Relaxed crystal structures

Tl3ReO5 (I4mm), relaxed in r2SCAN:
{"group": "I4mm", "cell": {"a": 6.137, "c": 8.711}, "sites": [["Re", "2a", 0, 0, 0], ["Tl", "2a", 0, 0, 0.5373], ["Tl", "4b", 0, 0.5, 0.2769], ["O", "2a", 0, 0, 0.2], ["O", "8c", 0.2037, 0.2037, 0.9411]]}
